Relaxed structures: Au(111) on YVO4(100) (zircon structure)

The metal film is strained to fit the substrate, and the learned potential PET-MAD placed it. DFT then relaxed the substrate's upper half and the film's two nearest planes, with the rest of the film rigid.

The strained film alone (48 Au atoms), relaxed in r2SCAN+rVV10:
48
Lattice="6.2718 0 0 0 14.2093 0 0 0 30.0886" pbc="T T F"
Au 0.695 1.455 17.387
Au 3.831 1.456 17.406
Au 2.241 3.826 17.389
Au 5.418 3.826 17.39
Au 0.696 6.193 17.388
Au 3.831 6.191 17.404
Au 2.243 8.562 17.389
Au 5.417 8.563 17.391
Au 0.695 10.929 17.396
Au 3.831 10.928 17.407
Au 2.244 13.301 17.389
Au 5.415 13.3 17.39
Au 2.261 2.057 19.731
Au 5.4 2.057 19.731
Au 0.694 4.431 19.738
Au 3.829 4.423 19.726
Au 2.259 6.794 19.731
Au 5.401 6.793 19.732
Au 0.694 9.169 19.738
Au 3.829 9.157 19.726
Au 2.26 11.53 19.731
Au 5.398 11.53 19.73
Au 0.694 13.903 19.738
Au 3.829 13.895 19.726
Au 2.261 0.305 22.044
Au 5.397 0.305 22.044
Au 0.693 2.673 22.044
Au 3.829 2.673 22.044
Au 2.261 5.042 22.044
Au 5.397 5.042 22.044
Au 0.693 7.41 22.044
Au 3.829 7.41 22.044
Au 2.261 9.778 22.044
Au 5.397 9.778 22.044
Au 0.693 12.146 22.044
Au 3.829 12.146 22.044
Au 0.693 1.095 24.412
Au 3.829 1.095 24.412
Au 2.261 3.463 24.412
Au 5.397 3.463 24.412
Au 0.693 5.831 24.412
Au 3.829 5.831 24.412
Au 2.261 8.199 24.412
Au 5.397 8.199 24.412
Au 0.693 10.567 24.412
Au 3.829 10.567 24.412
Au 2.261 12.936 24.412
Au 5.397 12.936 24.412

The substrate's slab alone (48 O, 12 V and 12 Y atoms), relaxed in r2SCAN+rVV10:
72
Lattice="6.2718 0 0 0 14.2093 0 0 0 30.0886" pbc="T T F"
O 4.305 0.005 5.5
O 3.535 3.553 5.5
O 4.305 7.109 5.5
O 3.535 10.658 5.5
O 2.007 1.301 6.636
O 5.835 2.253 6.631
O 5.833 4.854 6.629
O 2.008 5.805 6.63
O 2.007 8.405 6.636
O 5.835 9.358 6.631
O 5.833 11.959 6.629
O 2.008 12.909 6.63
V 3.151 0.001 6.69
V 4.69 3.554 6.689
V 3.151 7.105 6.69
V 4.69 10.659 6.689
Y 6.233 0.001 6.82
Y 1.607 3.552 6.821
Y 6.233 7.105 6.82
Y 1.607 10.657 6.821
O 3.634 3.553 8.068
O 4.208 7.101 8.069
O 3.634 10.658 8.068
O 4.208 14.206 8.069
O 0.472 -0.001 9.008
O 1.096 3.552 9.008
O 0.472 7.104 9.008
O 1.096 10.657 9.008
V 1.568 0 10.316
Y 4.704 0 10.316
O 2.658 1.311 10.316
O 5.182 2.241 10.316
V 0 3.552 10.316
Y 3.136 3.552 10.316
O 5.182 4.863 10.316
O 2.658 5.794 10.316
V 1.568 7.105 10.316
Y 4.704 7.105 10.316
O 2.658 8.416 10.316
O 5.182 9.346 10.316
V 0 10.657 10.316
Y 3.136 10.657 10.316
O 5.182 11.968 10.316
O 2.658 12.898 10.316
O 0.469 0 11.624
O 1.098 3.552 11.625
O 0.469 7.105 11.624
O 1.098 10.656 11.625
O 3.635 3.554 12.564
O 4.204 7.101 12.563
O 3.635 10.658 12.564
O 4.204 14.205 12.563
Y 6.231 -0.001 13.813
Y 1.605 3.552 13.813
Y 6.231 7.104 13.813
Y 1.605 10.656 13.813
V 3.149 -0.001 13.942
V 4.688 3.553 13.945
V 3.149 7.104 13.942
V 4.688 10.657 13.945
O 2.005 1.3 13.994
O 5.831 2.252 14.004
O 5.83 4.854 14.004
O 2.005 5.805 14.001
O 2.005 8.405 13.994
O 5.831 9.357 14.004
O 5.83 11.958 14.004
O 2.005 12.91 14.001
O 4.303 0.002 15.132
O 3.529 3.551 15.131
O 4.303 7.107 15.132
O 3.529 10.655 15.131

The strained film alone (48 Au atoms), relaxed in r2SCAN+rVV10:
48
Lattice="6.2718 0 0 0 14.2093 0 0 0 30.0886" pbc="T T F"
Au 0.665 1.514 17.484
Au 3.801 1.514 17.484
Au 2.233 3.882 17.484
Au 5.369 3.882 17.484
Au 0.665 6.25 17.484
Au 3.801 6.25 17.484
Au 2.233 8.618 17.484
Au 5.369 8.618 17.484
Au 0.665 10.987 17.484
Au 3.801 10.987 17.484
Au 2.233 13.355 17.484
Au 5.369 13.355 17.484
Au 2.236 2.158 19.832
Au 5.372 2.158 19.832
Au 0.668 4.526 19.832
Au 3.804 4.526 19.832
Au 2.236 6.895 19.832
Au 5.372 6.895 19.832
Au 0.668 9.263 19.832
Au 3.804 9.263 19.832
Au 2.236 11.631 19.832
Au 5.372 11.631 19.832
Au 0.668 13.999 19.832
Au 3.804 13.999 19.832
Au 2.242 0.477 22.147
Au 5.378 0.477 22.147
Au 0.674 2.845 22.147
Au 3.81 2.845 22.147
Au 2.242 5.214 22.147
Au 5.378 5.214 22.147
Au 0.674 7.582 22.147
Au 3.81 7.582 22.147
Au 2.242 9.95 22.147
Au 5.378 9.95 22.147
Au 0.674 12.318 22.147
Au 3.81 12.318 22.147
Au 0.674 1.267 24.514
Au 3.81 1.267 24.514
Au 2.242 3.635 24.514
Au 5.378 3.635 24.514
Au 0.674 6.003 24.514
Au 3.81 6.003 24.514
Au 2.242 8.371 24.514
Au 5.378 8.371 24.514
Au 0.674 10.739 24.514
Au 3.81 10.739 24.514
Au 2.242 13.108 24.514
Au 5.378 13.108 24.514
